Relaxed point defects in YWN3 (C2/c)

Each is one defect in a periodic cell, named by the atoms that it adds and removes. Nearby atoms may have rearranged, and its site needn't be the most stable one. Unless it was free, the lattice is the bulk crystal's, which may come from another functional.

N in place of one W atom (N37W11Y12, charge +3), loosely relaxed in r2SCAN:
60
Lattice="0 -9.4884 0 -8.7436 0 -5.8023 7.7511 -4.7442 -5.8235" pbc="T T T"
N -0.159 -5.752 -10.735
N 0.546 -9.479 -10.382
Y -1.7 -7.51 -10.261
Y -1.707 -4.007 -10.115
N -3.263 -11.938 -9.572
N -3.068 -5.756 -9.572
N -0.347 -9.34 -9.479
N -3.81 -9.452 -8.423
N 1.659 -4.794 -8.413
N 4.442 -11.888 -7.991
N 4.201 -8.505 -7.862
N -1.27 -3.701 -7.86
N -1.02 -7.152 -7.828
W -0.312 -8.737 -7.5
W 5.15 -13.402 -7.357
Y 2.782 -6.691 -7.283
Y -2.828 -11.474 -7.247
W -5.045 -8.65 -7.158
Y -2.714 -5.613 -7.243
W -5.97 -3.964 -7.228
W 0.465 -3.883 -7.2
Y 2.893 -10.4 -7.132
N 1.146 -11.776 -6.762
N 1.345 -8.5 -6.77
N -4.338 -7.094 -6.655
N -4.232 -3.783 -6.655
N -1.507 -9.538 -6.18
N 3.918 -4.688 -6.074
N -7.378 -4.666 -5.833
N 5.985 -9.519 -5.58
N -4.888 -9.595 -5.527
N 0.569 -4.758 -5.53
N -2.051 -2.543 -4.97
N 3.1 -10.544 -4.894
N 3.339 -7.196 -4.938
N -2.413 -5.764 -4.923
W -1.389 -10.439 -4.496
Y -3.425 -7.82 -4.51
Y 1.649 -8.643 -4.359
W 3.934 -5.604 -4.417
W 4.835 -10.346 -4.269
W -0.675 -5.571 -4.311
Y -3.747 -3.82 -4.345
Y 1.695 -2.863 -4.333
W -6.159 -0.897 -4.269
N -5.74 -6.847 -4.058
N -5.526 -5.718 -4.031
N 0.309 -10.575 -3.805
N -0.058 -7.186 -3.805
N -5.513 -2.487 -3.796
N -2.534 -9.605 -3.178
N 2.704 -4.863 -3.082
N -0.575 -4.694 -2.65
N 1.952 -8.414 -1.979
N 2.194 -2.365 -1.932
Y 0.437 -6.664 -1.602
W -1.811 -3.868 -1.398
Y 0.528 -0.835 -1.445
N -1.224 -2.248 -0.91
N -0.893 -8.353 -0.807

N in place of one W atom (N37W11Y12, charge -1), loosely relaxed in r2SCAN:
60
Lattice="0 -9.4884 0 -8.7436 0 -5.8023 7.7511 -4.7442 -5.8235" pbc="T T T"
N -0.117 -5.72 -10.731
Y -1.392 -13.231 -10.17
Y -1.499 -7.569 -10.075
N -3.203 -11.943 -9.655
N -2.947 -5.743 -9.642
N -0.768 -9.501 -8.719
N -3.908 -9.549 -8.393
N 1.696 -4.761 -8.363
N 4.392 -11.773 -7.915
N 4.22 -8.504 -7.895
N -0.944 -6.877 -7.844
N -1.209 -3.655 -7.84
Y 2.612 -10.347 -7.427
W 5.11 -13.315 -7.331
Y -2.528 -11.276 -7.305
W -0.453 -8.527 -7.26
Y 2.798 -6.741 -7.264
Y -2.653 -5.528 -7.32
W -5.815 -3.988 -7.271
W -5.045 -8.627 -7.159
W 0.482 -3.913 -7.127
N -4.311 -7.043 -6.782
N -4.092 -3.618 -6.77
N 1.385 -8.485 -6.71
N 1.121 -11.818 -6.642
N 3.892 -4.69 -6.114
N -6.768 -5.081 -5.955
N -1.698 -9.299 -5.942
N 6.051 -9.462 -5.478
N -4.933 -9.449 -5.459
N 0.559 -4.748 -5.431
N 3.111 -10.569 -4.981
N -2.145 -2.417 -4.961
N 3.409 -7.206 -4.927
N -7.34 -7.024 -4.939
N -6.505 -6.031 -4.935
N -2.392 -5.741 -4.923
W 4.061 -5.598 -4.465
W -1.498 -10.33 -4.394
Y 1.704 -8.661 -4.398
Y -3.719 -7.591 -4.432
Y -3.838 -3.863 -4.42
W 4.827 -10.368 -4.293
Y 1.708 -2.835 -4.305
W -0.673 -5.598 -4.23
W -6.145 -0.838 -4.234
N -5.444 -5.88 -4.132
N 0.25 -10.529 -3.787
N -0.011 -7.204 -3.815
N -5.5 -2.443 -3.806
N 2.863 -4.78 -3.196
N -2.697 -9.539 -3.113
N -0.559 -4.757 -2.536
N 1.97 -8.452 -2.016
N 2.064 -2.46 -1.868
Y 0.581 -6.661 -1.461
Y 0.514 -0.847 -1.444
W -1.817 -3.887 -1.339
N -0.902 -8.352 -0.85
N -1.177 -2.28 -0.911

N in place of one W atom (N37W11Y12, charge -3), loosely relaxed in r2SCAN:
60
Lattice="0 -9.4884 0 -8.7436 0 -5.8023 7.7511 -4.7442 -5.8235" pbc="T T T"
N -0.117 -5.773 -10.756
N 0.496 -12.035 -10.509
Y -1.389 -13.291 -10.162
Y -1.46 -7.59 -10.097
N -3.188 -11.928 -9.664
N -2.96 -5.772 -9.633
N -0.726 -9.445 -8.801
N -3.894 -9.535 -8.392
N 1.671 -4.832 -8.3
N 4.207 -8.487 -7.888
N 4.524 -11.74 -7.839
N -0.971 -6.89 -7.816
N -1.252 -3.672 -7.818
W -5.843 -3.813 -7.464
Y 2.708 -10.358 -7.368
W 5.204 -13.313 -7.34
Y -2.654 -11.379 -7.274
W -0.457 -8.554 -7.291
Y 2.778 -6.759 -7.269
Y -2.697 -5.535 -7.299
W -5.038 -8.644 -7.137
W 0.455 -3.915 -7.132
N 1.128 -11.818 -6.693
N 1.375 -8.497 -6.706
N -4.29 -7.081 -6.725
N -4.081 -3.679 -6.711
N -7.025 -4.687 -6.451
N 3.956 -4.734 -6.197
N -1.714 -9.412 -6.027
N -4.916 -9.498 -5.454
N 6.036 -9.416 -5.47
N 0.509 -4.695 -5.416
N 3.13 -10.53 -5.002
N 3.369 -7.188 -4.947
N -2.409 -5.769 -4.908
N -2.216 -2.471 -4.876
W 4.07 -5.581 -4.521
Y -3.955 -3.952 -4.459
W -1.52 -10.364 -4.43
Y 1.699 -8.627 -4.39
Y -3.691 -7.639 -4.397
N -6.583 -6.238 -4.385
Y 1.69 -2.759 -4.38
W 4.838 -10.349 -4.286
W -0.695 -5.592 -4.215
W -6.166 -0.817 -4.223
N 0.232 -10.501 -3.834
N 0.023 -7.172 -3.784
N -5.392 -6.224 -3.796
N -5.505 -2.422 -3.809
N 2.872 -4.654 -3.381
N -2.653 -9.484 -3.16
N -0.626 -4.752 -2.542
N 2.221 -2.175 -2.117
N 1.989 -8.399 -2
Y 0.557 -0.832 -1.472
Y 0.671 -6.546 -1.364
W -1.832 -3.855 -1.345
N -1.175 -2.242 -0.962
N -0.824 -8.354 -0.832

N in place of one W atom (N37W11Y12, charge +2, atomic moments summing to 0.8 μB), loosely relaxed in r2SCAN:
60
Lattice="0 -9.4884 0 -8.7436 0 -5.8023 7.7511 -4.7442 -5.8235" pbc="T T T"
N -0.151 -5.734 -10.738
N 0.643 -9.481 -10.361
Y -1.64 -7.514 -10.236
Y -1.704 -4.002 -10.119
N -3.268 -11.942 -9.583
N -3.069 -5.755 -9.581
N -0.271 -9.325 -9.43
N -3.818 -9.467 -8.419
N 1.666 -4.789 -8.399
N 4.425 -11.87 -7.979
N 4.206 -8.506 -7.856
N -1.27 -3.71 -7.858
N -1.074 -7.145 -7.843
W -0.315 -8.726 -7.537
W 5.152 -13.383 -7.359
Y 2.792 -6.695 -7.28
Y -2.8 -11.464 -7.241
Y 2.858 -10.39 -7.158
W -5.045 -8.661 -7.16
Y -2.721 -5.619 -7.246
W -5.983 -3.955 -7.222
W 0.461 -3.892 -7.188
N 1.345 -8.492 -6.78
N 1.142 -11.79 -6.744
N -4.336 -7.104 -6.665
N -4.24 -3.773 -6.65
N -1.519 -9.584 -6.2
N 3.924 -4.693 -6.081
N -7.285 -4.719 -5.858
N 6.013 -9.51 -5.556
N -4.887 -9.595 -5.523
N 0.558 -4.76 -5.513
N 3.105 -10.536 -4.915
N 3.329 -7.193 -4.942
N -2.422 -5.773 -4.913
N -2.086 -2.55 -4.949
W -1.409 -10.436 -4.511
Y -3.483 -7.8 -4.488
Y 1.642 -8.64 -4.377
W 3.93 -5.6 -4.415
W 4.837 -10.347 -4.272
W -0.685 -5.573 -4.293
Y -3.778 -3.843 -4.349
Y 1.701 -2.855 -4.328
W -6.154 -0.881 -4.262
N -5.808 -6.892 -4.145
N -5.601 -5.759 -4.005
N 0.296 -10.57 -3.823
N -0.048 -7.18 -3.798
N -5.503 -2.466 -3.789
N -2.539 -9.573 -3.184
N 2.697 -4.867 -3.09
N -0.574 -4.7 -2.628
N 1.957 -8.422 -1.99
N 2.178 -2.354 -1.956
Y 0.496 -6.639 -1.577
Y 0.528 -0.831 -1.463
W -1.808 -3.868 -1.382
N -1.209 -2.251 -0.905
N -0.89 -8.335 -0.81

N in place of one W atom (N37W11Y12, charge +4, atomic moments summing to 0.7 μB), loosely relaxed in r2SCAN:
60
Lattice="0 -9.4884 0 -8.7436 0 -5.8023 7.7511 -4.7442 -5.8235" pbc="T T T"
N -0.17 -5.756 -10.726
N 0.386 -9.442 -10.424
Y -1.77 -7.457 -10.243
Y -1.71 -3.986 -10.112
N -3.265 -11.922 -9.552
N -3.076 -5.721 -9.575
N -0.388 -9.381 -9.456
N -3.798 -9.431 -8.416
N 1.641 -4.798 -8.428
N 4.207 -8.51 -7.852
N -1.267 -3.683 -7.862
N -1.03 -7.155 -7.805
W 5.13 -13.419 -7.368
W -0.338 -8.734 -7.448
Y 2.762 -6.685 -7.284
Y -2.841 -11.461 -7.234
W -5.047 -8.637 -7.153
Y -2.726 -5.569 -7.248
W -5.962 -3.957 -7.24
W 0.467 -3.869 -7.209
Y 2.928 -10.405 -7.11
N 1.151 -11.755 -6.782
N 1.327 -8.496 -6.755
N -4.234 -3.767 -6.652
N -4.323 -7.087 -6.642
N -1.537 -9.473 -6.097
N 3.885 -4.676 -6.084
N -7.39 -4.732 -5.844
N 6.023 -9.52 -5.573
N -4.884 -9.603 -5.538
N 0.582 -4.75 -5.541
N -2.006 -2.566 -4.991
N 3.116 -10.533 -4.89
N 3.345 -7.192 -4.937
N -2.41 -5.728 -4.937
Y -3.241 -7.864 -4.598
W -1.366 -10.468 -4.463
W 3.927 -5.59 -4.43
Y 1.713 -2.86 -4.351
W 4.85 -10.331 -4.261
Y 1.654 -8.641 -4.346
W -0.672 -5.548 -4.328
Y -3.72 -3.787 -4.337
W -6.162 -0.91 -4.277
N -5.698 -6.907 -4.054
N -5.454 -5.812 -4.011
N 0.338 -10.584 -3.79
N -0.106 -7.194 -3.841
N -5.532 -2.509 -3.798
N -2.525 -9.671 -3.157
N 2.715 -4.836 -3.096
N -0.564 -4.694 -2.653
N -3.309 -7.169 -2.226
N 1.945 -8.403 -1.974
N 2.202 -2.363 -1.916
Y 0.376 -6.705 -1.641
W -1.799 -3.875 -1.397
Y 0.52 -0.831 -1.434
N -1.216 -2.257 -0.897
N -0.916 -8.374 -0.808

N in place of one W atom (N37W11Y12, charge -2, atomic moments summing to 0.7 μB), loosely relaxed in r2SCAN:
60
Lattice="0 -9.4884 0 -8.7436 0 -5.8023 7.7511 -4.7442 -5.8235" pbc="T T T"
N -0.115 -5.769 -10.758
N 0.459 -12.008 -10.57
Y -1.496 -13.364 -10.157
Y -1.445 -7.61 -10.097
N -3.219 -11.935 -9.666
N -2.957 -5.75 -9.642
N -0.708 -9.465 -8.775
N -3.897 -9.527 -8.397
N 1.666 -4.785 -8.358
N 4.487 -11.759 -7.885
N 4.209 -8.48 -7.881
N -0.974 -6.897 -7.831
N -1.245 -3.663 -7.841
W -5.855 -3.84 -7.428
W 5.179 -13.313 -7.333
Y -2.655 -11.371 -7.271
Y 2.717 -10.329 -7.324
W -0.458 -8.548 -7.275
Y 2.773 -6.745 -7.267
Y -2.7 -5.538 -7.294
W -5.041 -8.64 -7.14
W 0.458 -3.901 -7.147
N 1.13 -11.804 -6.708
N 1.373 -8.481 -6.692
N -4.288 -7.081 -6.717
N -4.083 -3.672 -6.71
N -7.01 -4.715 -6.374
N 3.928 -4.706 -6.169
N -1.735 -9.357 -5.986
N -4.912 -9.501 -5.457
N 6.051 -9.44 -5.481
N 0.528 -4.706 -5.444
N 3.128 -10.518 -5.007
N 3.387 -7.193 -4.949
N -2.404 -5.76 -4.914
N -2.18 -2.471 -4.905
W 4.055 -5.581 -4.506
Y -3.911 -3.918 -4.456
W -1.503 -10.365 -4.424
Y 1.698 -8.612 -4.378
Y -3.599 -7.677 -4.43
N -6.537 -6.364 -4.366
Y 1.704 -2.77 -4.375
W 4.837 -10.344 -4.291
W -0.685 -5.575 -4.23
W -6.157 -0.846 -4.239
N -5.383 -6.164 -3.861
N 0.249 -10.494 -3.839
N 0.012 -7.158 -3.781
N -5.513 -2.446 -3.789
N 2.848 -4.698 -3.339
N -2.639 -9.517 -3.136
N -0.619 -4.723 -2.562
N 2.198 -2.212 -2.103
N 1.985 -8.388 -1.989
Y 0.554 -0.831 -1.476
Y 0.648 -6.523 -1.39
W -1.825 -3.85 -1.344
N -1.175 -2.239 -0.944
N -0.853 -8.331 -0.822

Y in place of one N atom (N35W12Y13, charge +2), loosely relaxed in r2SCAN:
60
Lattice="0 -9.4884 0 -8.7436 0 -5.8023 7.7511 -4.7442 -5.8235" pbc="T T T"
N -0.374 -5.749 -10.737
W 1.004 -9.451 -10.271
Y -1.804 -3.927 -10.165
Y -1.861 -7.52 -10.095
N -3.403 -11.943 -9.584
N -3.118 -5.705 -9.566
N -0.574 -9.284 -9.134
N 1.534 -4.988 -8.481
N -3.873 -9.45 -8.352
N 4.247 -8.347 -7.896
N -1.306 -3.7 -7.913
N -1.167 -7.015 -7.592
W 5.104 -13.447 -7.434
N 1.315 -11.846 -7.39
W -0.389 -8.611 -7.379
Y -2.767 -11.445 -7.269
Y 2.923 -10.234 -7.281
Y -2.859 -5.503 -7.273
W 0.434 -3.912 -7.292
Y 2.785 -6.69 -7.172
W -5.953 -3.976 -7.16
W -5.065 -8.654 -7.041
N 1.377 -8.46 -6.769
N -4.169 -3.681 -6.711
N -4.225 -7.207 -6.362
N -7.157 -5.281 -6.174
N -1.503 -9.518 -6.062
N 3.886 -4.668 -6.113
N 5.952 -9.484 -5.553
N 0.745 -4.522 -5.492
N -5.172 -9.675 -5.426
N -1.966 -2.641 -5.076
N 3.097 -10.465 -4.96
N 3.327 -7.187 -4.969
N -2.223 -5.517 -5.023
Y -2.423 -7.745 -4.741
W -1.286 -10.59 -4.48
Y 1.66 -8.623 -4.383
W 3.907 -5.569 -4.429
Y -3.74 -3.849 -4.385
W -0.548 -5.326 -4.344
W -6.403 -1.155 -4.331
W 4.792 -10.301 -4.243
Y 1.938 -2.832 -4.232
N -5.954 -2.929 -4.139
N -0.155 -7.092 -3.997
N 0.442 -10.646 -3.843
Y -5.429 -7.728 -3.765
N -5.248 -5.536 -3.781
N -2.344 -9.767 -3.139
N 2.78 -4.84 -3.087
N -0.549 -4.603 -2.609
N -3.46 -7.323 -2.509
N 1.973 -8.388 -1.992
N 2.082 -2.402 -1.848
Y 0.438 -6.667 -1.673
Y 0.468 -0.84 -1.493
W -1.795 -3.804 -1.362
N -0.982 -8.289 -0.874
N -1.217 -2.216 -0.807

Y in place of one N atom (N35W12Y13, charge +4), loosely relaxed in r2SCAN:
60
Lattice="0 -9.4884 0 -8.7436 0 -5.8023 7.7511 -4.7442 -5.8235" pbc="T T T"
N -0.15 -5.74 -10.753
Y -1.581 -7.509 -10.25
Y -1.664 -3.975 -10.26
W 0.793 -10.285 -10.173
N -0.049 -11.859 -9.971
N -2.974 -5.797 -9.548
N -3.022 -11.8 -9.085
N -0.277 -9.183 -8.956
N -4.017 -9.287 -8.477
N 1.926 -4.918 -8.454
N 4.554 -11.849 -7.897
N 4.326 -8.571 -7.885
Y -1.062 -11.167 -7.784
N -0.535 -6.461 -7.633
W 5.174 -13.454 -7.43
Y 2.871 -10.447 -7.268
W -0.091 -8.193 -7.313
Y 3.107 -6.723 -7.312
Y -2.702 -5.595 -7.253
W -5.969 -4.181 -7.345
W -5.15 -8.396 -7.233
W 0.623 -4.25 -7.235
N 0.995 -11.992 -6.924
Y -4.154 -1.797 -6.844
N 1.618 -8.399 -6.734
N -4.481 -6.841 -6.687
N -4.286 -4.013 -6.663
N -1.245 -9.177 -6.154
N -7.233 -5.021 -6.149
N 4.023 -4.768 -6.114
N -5.008 -9.403 -5.629
N 6.093 -9.632 -5.485
N 0.641 -4.84 -5.478
N -2.202 -2.233 -5.48
N 3.49 -7.286 -4.954
N -2.348 -5.841 -4.969
N 3.241 -10.746 -4.909
W -1.44 -10.294 -4.626
W 4.04 -5.672 -4.455
Y 1.745 -8.691 -4.371
Y -3.809 -7.545 -4.38
Y -3.657 -4.005 -4.351
Y 1.673 -2.94 -4.407
W -6.134 -0.871 -4.356
W -0.619 -5.699 -4.325
N -5.347 -2.465 -4.285
W 4.911 -10.399 -4.181
N 0.221 -10.668 -3.882
N -0.017 -7.31 -3.841
N -5.207 -5.746 -3.783
N -2.637 -9.602 -3.292
N 2.728 -4.884 -3.287
N -0.576 -4.78 -2.675
N 1.855 -8.393 -2.034
N 2.362 -2.434 -1.859
Y 0.366 -6.734 -1.54
Y 0.555 -0.937 -1.515
W -1.733 -4 -1.353
N -0.88 -8.531 -0.872
N -1.122 -2.382 -0.882

Y in place of one N atom (N35W12Y13, charge +6), loosely relaxed in r2SCAN:
60
Lattice="0 -9.4884 0 -8.7436 0 -5.8023 7.7511 -4.7442 -5.8235" pbc="T T T"
N -0.173 -5.71 -10.742
W 1.206 -9.347 -10.154
Y -1.76 -7.532 -10.167
Y -1.825 -4.03 -10.192
N -3.079 -5.761 -9.564
N -3.037 -11.73 -9.18
N -0.304 -9.422 -8.963
N -3.997 -9.209 -8.555
N 1.929 -5.008 -8.603
N 4.371 -8.513 -7.951
N -0.98 -3.943 -8.035
N -0.805 -6.793 -7.937
Y -1.082 -11.244 -7.623
W 5.173 -13.411 -7.406
W -0.15 -8.335 -7.354
W -6.024 -4.219 -7.365
Y 2.932 -10.402 -7.268
Y 3.124 -6.727 -7.286
Y -2.673 -5.634 -7.277
W 0.695 -4.175 -7.346
W -5.151 -8.449 -7.235
Y -4.155 -11.352 -7.07
N 1.108 -11.928 -6.955
N 1.6 -8.354 -6.791
N -4.344 -4.069 -6.679
N -4.469 -6.936 -6.605
N -1.28 -9.162 -6.071
N 3.973 -4.686 -6.093
N -7.204 -5.035 -6.031
N -5.069 -9.619 -5.701
N 6.105 -9.584 -5.57
N 0.727 -4.914 -5.627
N -2.221 -2.218 -5.51
N 3.487 -7.28 -5.009
N -2.288 -5.808 -4.996
N 3.228 -10.683 -4.933
W -1.462 -10.294 -4.577
W 3.949 -5.652 -4.47
Y 1.733 -8.669 -4.411
Y -3.738 -7.553 -4.408
W -0.543 -5.66 -4.387
Y -3.42 -3.922 -4.405
Y 1.684 -2.926 -4.442
W -6.193 -1.052 -4.428
W 4.914 -10.32 -4.269
N -5.662 -2.864 -4.277
N 0.209 -10.66 -3.886
N -0.009 -7.269 -3.846
N -5.212 -5.706 -3.848
N -2.649 -9.597 -3.25
N 2.61 -4.952 -3.282
N -0.516 -4.667 -2.773
N 1.86 -8.371 -2.051
N -3.172 -7.073 -2.113
N 2.358 -2.459 -1.898
Y 0.366 -6.708 -1.608
Y 0.548 -0.901 -1.534
W -1.681 -3.924 -1.415
N -1.132 -2.315 -0.864
N -0.878 -8.474 -0.85

Y in place of one N atom (N35W12Y13, charge -2), loosely relaxed in r2SCAN:
60
Lattice="0 -9.4884 0 -8.7436 0 -5.8023 7.7511 -4.7442 -5.8235" pbc="T T T"
N -0.05 -5.779 -10.784
N 0.162 -12.066 -10.687
Y -1.566 -7.36 -10.181
Y -1.559 -4.023 -10.191
N -3.117 -11.873 -9.718
N -3.045 -5.736 -9.616
Y -1.093 -10.517 -9.397
N 1.644 -4.744 -8.392
N -3.901 -9.552 -8.328
N -1.082 -7.008 -7.951
N -1.276 -3.483 -7.851
N 4.571 -11.739 -7.783
N 4.236 -8.443 -7.729
Y 2.739 -10.32 -7.355
W -5.844 -3.896 -7.446
W 5.114 -13.369 -7.302
Y 2.713 -6.712 -7.259
Y -2.674 -5.527 -7.276
W -0.491 -8.525 -7.164
W 0.442 -3.834 -7.191
W -5.051 -8.603 -7.135
Y -2.897 -11.304 -6.928
N 1.139 -11.762 -6.711
N 1.329 -8.499 -6.727
N -4.297 -7.032 -6.742
N -4.162 -3.762 -6.655
N -7.065 -4.911 -6.422
N 3.832 -4.723 -6.146
N -1.738 -9.316 -5.884
N -4.835 -9.518 -5.479
N 0.538 -4.704 -5.522
N 6.151 -9.412 -5.282
N 3.08 -10.526 -4.983
N -2.314 -5.736 -4.984
N 3.316 -7.205 -4.932
W -6.431 -5.915 -4.927
N -2.168 -2.44 -4.826
W 3.976 -5.595 -4.499
Y 1.646 -8.636 -4.384
Y -3.529 -7.609 -4.403
Y 1.659 -2.767 -4.407
W -1.498 -10.32 -4.338
W -0.636 -5.566 -4.265
Y -3.74 -3.912 -4.273
W -6.093 -0.832 -4.256
W 4.763 -10.315 -4.244
N 0.274 -10.497 -3.784
N -0.011 -7.192 -3.785
N -4.953 -5.854 -3.797
N -5.407 -2.409 -3.779
N 2.778 -4.658 -3.362
N -2.739 -9.53 -3.108
N -0.675 -4.739 -2.569
N 1.961 -8.414 -1.998
N 2.24 -2.272 -2.029
Y 0.384 -6.726 -1.524
Y 0.586 -0.834 -1.466
W -1.79 -3.879 -1.258
N -1.093 -2.271 -0.886
N -0.9 -8.513 -0.841

Y in place of one N atom (N35W12Y13, charge -4), loosely relaxed in r2SCAN:
60
Lattice="0 -9.4884 0 -8.7436 0 -5.8023 7.7511 -4.7442 -5.8235" pbc="T T T"
N -0.145 -5.751 -10.689
N 0.246 -12.102 -10.618
Y -1.753 -7.166 -10.246
Y -1.484 -13.383 -10.073
Y -0.909 -10.205 -10.07
N -2.798 -11.607 -9.581
N -3.165 -5.581 -9.619
N 1.593 -4.757 -8.41
N -4.184 -9.681 -8.072
N -1.304 -7.141 -7.977
N 4.65 -11.779 -7.782
N 4.246 -8.46 -7.798
N -1.278 -3.748 -7.723
Y 2.731 -6.706 -7.387
Y 2.814 -10.393 -7.313
W -0.48 -8.601 -7.335
Y -2.799 -5.534 -7.283
W -5.943 -4.016 -7.329
W 5.147 -13.422 -7.23
Y -2.67 -11.353 -7.114
W 0.475 -3.881 -7.147
W -5.281 -8.585 -6.927
N 1.344 -8.492 -6.884
N 1.125 -11.761 -6.682
N -4.73 -6.726 -6.721
N -4.191 -3.71 -6.716
N -7.123 -4.915 -6.079
N 3.753 -4.688 -6.13
N -1.57 -9.484 -5.968
N 0.657 -4.77 -5.479
W -6.003 -6.328 -5.254
N -4.598 -9.163 -5.178
N 5.944 -9.195 -5.229
N 3.284 -7.226 -4.979
N -2.309 -5.653 -5.027
N 3.132 -10.593 -4.907
N -2.114 -2.54 -4.878
W 3.848 -5.596 -4.488
W -1.453 -10.421 -4.359
Y 1.569 -8.652 -4.434
W -6.074 -0.675 -4.373
W -0.632 -5.531 -4.293
Y -3.805 -3.878 -4.346
Y 1.678 -2.802 -4.339
Y -3.214 -7.629 -4.249
W 4.757 -10.208 -4.065
N -0.181 -7.248 -3.86
N -5.335 -2.26 -3.931
N 0.297 -10.56 -3.782
N -4.922 -5.955 -3.791
N 2.64 -4.802 -3.252
N -2.598 -9.6 -3.024
N -0.617 -4.749 -2.585
N 1.855 -8.418 -2.168
N 2.134 -2.423 -1.971
Y 0.37 -6.803 -1.621
Y 0.695 -10.274 -1.369
W -1.781 -3.863 -1.28
N -1.101 -2.242 -0.971
N -0.89 -8.508 -0.752

Y in place of one N atom (N35W12Y13, charge +3, atomic moments summing to 0.7 μB), loosely relaxed in r2SCAN:
60
Lattice="0 -9.4884 0 -8.7436 0 -5.8023 7.7511 -4.7442 -5.8235" pbc="T T T"
N -0.43 -5.796 -10.691
W 1.013 -9.413 -10.263
Y -1.841 -3.945 -10.172
Y -1.934 -7.544 -10.081
N -3.425 -11.939 -9.566
N -3.154 -5.715 -9.535
N -0.577 -9.248 -9.149
N 1.563 -4.975 -8.496
N -3.85 -9.415 -8.364
N 4.249 -8.371 -7.904
N -1.315 -3.726 -7.926
N 1.283 -11.822 -7.488
N -1.196 -7.045 -7.486
W 5.104 -13.438 -7.449
W -0.375 -8.627 -7.374
Y -2.736 -11.472 -7.276
Y 2.934 -10.245 -7.276
Y -2.883 -5.522 -7.256
W 0.442 -3.895 -7.327
Y 2.819 -6.691 -7.193
W -5.95 -3.976 -7.158
W -5.067 -8.674 -7.052
N 1.39 -8.459 -6.784
N -4.169 -3.69 -6.689
N 6.508 -6.962 -6.628
N -4.261 -7.261 -6.24
N -7.145 -5.274 -6.161
N -1.46 -9.561 -6.052
N 3.91 -4.646 -6.103
N 5.939 -9.516 -5.571
N -5.278 -9.734 -5.482
N 0.754 -4.462 -5.52
N -1.931 -2.667 -5.07
N 3.085 -10.467 -4.956
N 3.333 -7.184 -4.983
N -2.202 -5.502 -5.021
Y -2.32 -7.734 -4.774
W -1.29 -10.607 -4.457
Y 1.661 -8.613 -4.389
W 3.886 -5.563 -4.429
W -0.526 -5.283 -4.359
Y -3.704 -3.851 -4.384
W -6.452 -1.163 -4.321
W 4.783 -10.305 -4.247
Y 1.924 -2.818 -4.193
N -5.921 -2.911 -4.117
N -0.117 -7.046 -4.011
N 0.429 -10.628 -3.802
Y -5.348 -7.735 -3.835
N -5.277 -5.531 -3.801
N -2.408 -9.768 -3.168
N 2.751 -4.843 -3.082
N -0.529 -4.568 -2.622
N -3.434 -7.291 -2.513
N 1.996 -8.368 -2.005
N 2.086 -2.4 -1.823
Y 0.446 -6.646 -1.679
Y 0.477 -0.836 -1.457
W -1.791 -3.811 -1.369
N -0.972 -8.305 -0.899

Y in place of one N atom (N35W12Y13, charge +5, atomic moments summing to 0.9 μB), loosely relaxed in r2SCAN:
60
Lattice="0 -9.4884 0 -8.7436 0 -5.8023 7.7511 -4.7442 -5.8235" pbc="T T T"
N -0.174 -5.719 -10.773
Y -1.725 -7.536 -10.177
Y -1.807 -4.045 -10.199
W 1.192 -9.398 -10.147
N -3.066 -5.775 -9.567
N -3.011 -11.755 -9.205
N -0.342 -9.468 -8.944
N -4.027 -9.246 -8.557
N 1.969 -5.021 -8.574
N 4.368 -8.498 -7.959
N -0.952 -3.959 -8.05
N -0.808 -6.81 -7.94
Y -1.097 -11.269 -7.616
W 5.176 -13.409 -7.406
W -0.148 -8.355 -7.368
W -6.018 -4.202 -7.353
Y 2.931 -10.397 -7.269
Y 3.106 -6.736 -7.265
Y -2.663 -5.618 -7.278
W 0.72 -4.176 -7.349
W -5.159 -8.431 -7.227
Y -4.179 -11.3 -7.089
N 1.121 -11.927 -6.954
N 1.602 -8.383 -6.777
N -4.323 -4.029 -6.695
N -4.424 -6.93 -6.606
N -1.275 -9.167 -6.074
N -7.212 -5.038 -6.056
N 3.984 -4.686 -6.084
N -5.103 -9.588 -5.697
N 6.102 -9.56 -5.573
N 0.735 -4.909 -5.623
N -2.23 -2.215 -5.503
N 3.475 -7.272 -4.999
N -2.293 -5.779 -4.991
N 3.233 -10.696 -4.935
W -1.46 -10.293 -4.58
W 3.958 -5.65 -4.461
Y 1.733 -8.675 -4.406
Y -3.74 -7.541 -4.414
W -0.547 -5.642 -4.387
Y -3.485 -3.91 -4.424
Y 1.692 -2.924 -4.435
W -6.193 -1.062 -4.417
W 4.921 -10.331 -4.268
N -5.752 -2.918 -4.229
N 0.213 -10.663 -3.889
N -0.01 -7.255 -3.858
N -5.2 -5.733 -3.829
N -2.641 -9.581 -3.258
N 2.627 -4.942 -3.27
N -0.506 -4.658 -2.769
N 1.848 -8.358 -2.053
N -3.161 -7.066 -2.102
N 2.35 -2.447 -1.914
Y 0.364 -6.694 -1.616
Y 0.555 -0.892 -1.531
W -1.685 -3.911 -1.421
N -0.875 -8.467 -0.855
N -1.137 -2.299 -0.875
